Relaxed surfaces of CaLi4Zn (Cmmm)

Miller indices refer to the conventional cell with roughly a = 5.7 Å, b = 9.9 Å, c = 4.5 Å. A slab's termination, or an adsorbate's site, needn't be the most stable one. Unless it was free, the lattice is the bulk crystal's, which may come from another functional.

A (110) slab with N added as an adsorbate (4 Ca, 16 Li, 1 N and 4 Zn atoms), relaxed in RPBE with the first 12 atoms held:
25
Lattice="4.5641 5.8483 0 -4.5641 5.8483 0 0 0 23.5059" pbc="T T F"
Li 0 2.714 6.148
Li 0 8.562 6.148
Li -2.282 4.602 6.966
Li 2.282 4.602 6.966
Zn -2.282 7.699 7.527
Zn 2.282 7.699 7.527
Li 0 0.259 7.794
Li 0 6.107 7.794
Ca 0 3.048 9.612
Li -2.282 5.972 9.612
Li 2.282 5.972 9.612
Ca 0 8.896 9.612
Li 0.001 5.815 11.304
Li -0.001 0.059 11.556
Zn -2.309 4.345 11.883
Zn 2.308 4.344 11.882
Li -2.146 7.345 12.317
Li 2.143 7.344 12.319
Li -0.002 3.229 12.92
Li -0.001 9.222 13.222
Li -1.969 3.375 14.757
Li 1.963 3.383 14.755
Ca -0.008 5.624 14.78
N -0.004 3.352 14.882
Ca 0.002 1.115 15.062

A (110) slab with N added as an adsorbate (4 Ca, 16 Li, 1 N and 4 Zn atoms), relaxed in RPBE with the first 12 atoms held:
25
Lattice="4.5641 5.8483 0 -4.5641 5.8483 0 0 0 23.5059" pbc="T T F"
Li 0 2.714 6.148
Li 0 8.562 6.148
Li -2.282 4.602 6.966
Li 2.282 4.602 6.966
Zn -2.282 7.699 7.527
Zn 2.282 7.699 7.527
Li 0 0.259 7.794
Li 0 6.107 7.794
Ca 0 3.048 9.612
Li -2.282 5.972 9.612
Li 2.282 5.972 9.612
Ca 0 8.896 9.612
Li 0.046 5.784 11.433
Li -0.046 11.632 11.433
Zn -2.282 4.376 11.521
Zn 2.282 4.376 12.343
Li 2.282 7.452 12.29
Li -2.282 7.309 12.461
Li -0.6 3.34 13.324
Li 0.6 9.188 13.324
N 2.282 7.911 14.232
Ca 0.559 6.518 14.732
Ca 4.005 6.518 14.732
Li 2.282 3.261 14.862
Li -2.282 3.584 15.393

A (110) slab (4 Ca, 16 Li and 4 Zn atoms), relaxed in RPBE with the first 12 atoms held:
24
Lattice="4.5641 5.8483 0 -4.5641 5.8483 0 0 0 23.5059" pbc="T T F"
Li 0 2.714 6.148
Li 0 8.562 6.148
Li -2.282 4.602 6.966
Li 2.282 4.602 6.966
Zn -2.282 7.699 7.527
Zn 2.282 7.699 7.527
Li 0 0.259 7.794
Li 0 6.107 7.794
Ca 0 3.048 9.612
Li -2.282 5.972 9.612
Li 2.282 5.972 9.612
Ca 0 8.896 9.612
Li 0 0.094 11.322
Li 0 5.944 11.321
Li -2.283 7.629 12.173
Li 2.283 7.631 12.17
Zn -2.283 4.759 12.392
Zn 2.283 4.759 12.392
Li 0 3.3 12.975
Li 0 9.146 12.974
Ca -0.006 0.276 14.509
Ca 0.007 6.125 14.509
Li -2.283 3.283 14.844
Li 2.283 3.276 14.844
